Relaxed point defects in SrTeS3 (Pna21)

Each is one defect in a periodic cell, named by the atoms that it adds and removes. Nearby atoms may have rearranged, and its site needn't be the most stable one. Unless it was free, the lattice is the bulk crystal's, which may come from another functional.

One Te vacancy (S36Sr12Te11), relaxed in r2SCAN+rVV10:
59
Lattice="7.684 -6.9123 0 15.368 -20.7369 10.0452 -15.368 0 -10.0452" pbc="T T T"
Sr -10.84 -3.85 -9.82
S -9.303 -5.85 -8.048
S -10.199 -2.257 -7.179
S -6.39 -8.104 -6.983
Sr -0.742 -7.43 -5.333
S -3.468 -5.994 -5.153
S -7.62 -4.12 -5.224
Sr -4.721 -3.286 -5.195
Sr -4.644 -9.996 -5.069
Sr -0.83 -13.912 -5.03
S -3.67 -12.802 -5.019
S 1.656 -7.987 -3.463
S 1.585 -14.815 -3.197
S -2.312 -9.184 -3.189
S -2.224 -16.038 -3.083
Te -0.346 -10.531 -2.952
Te -4.08 -6.594 -2.938
Te -0.343 -3.762 -2.943
Te -4.215 -13.495 -2.818
Te -0.329 -17.421 -2.713
S -1.31 -12.517 -2.067
S 2.558 -11.527 -2.144
S -1.35 -5.649 -1.919
S 2.484 -18.484 -1.845
Sr 0.898 -13.585 -0.201
S 3.451 -21.853 -0.085
S 3.751 -14.575 -0.087
Sr 4.617 -17.455 0.04
S 7.402 -16.261 -0.035
Sr 4.625 -10.7 0.011
S 7.385 -9.447 0.025
S 3.578 -7.881 -0.01
Sr 0.752 -20.487 0.118
Sr 0.77 -6.58 0.104
S 8.618 -23.689 1.315
S 6.126 -19.758 1.622
S 9.861 -18.452 1.703
S 9.888 -25.255 1.867
Te 4.141 -21.031 2.025
S 6.136 -12.691 1.985
S 9.848 -11.486 2.01
Te 7.955 -17.075 2.124
Te 4.094 -14.021 2.196
Te 7.906 -10.077 2.248
Te 4.118 -7.205 2.21
S 9.036 -22.118 2.581
S 5.12 -16.007 3.016
S 9.017 -15.177 3.077
S 5.101 -9.152 3.143
Sr 14.593 -20.978 4.919
S 8.025 -18.42 4.98
S 11.942 -19.59 5.051
Sr 10.683 -16.922 5.197
S 7.977 -11.265 5.184
S 13.122 -23.131 6.692
S 16.86 -21.733 6.93
Te 11.228 -20.467 7.139
S 17.872 -25.472 8.122
S 14.001 -19.301 8.343
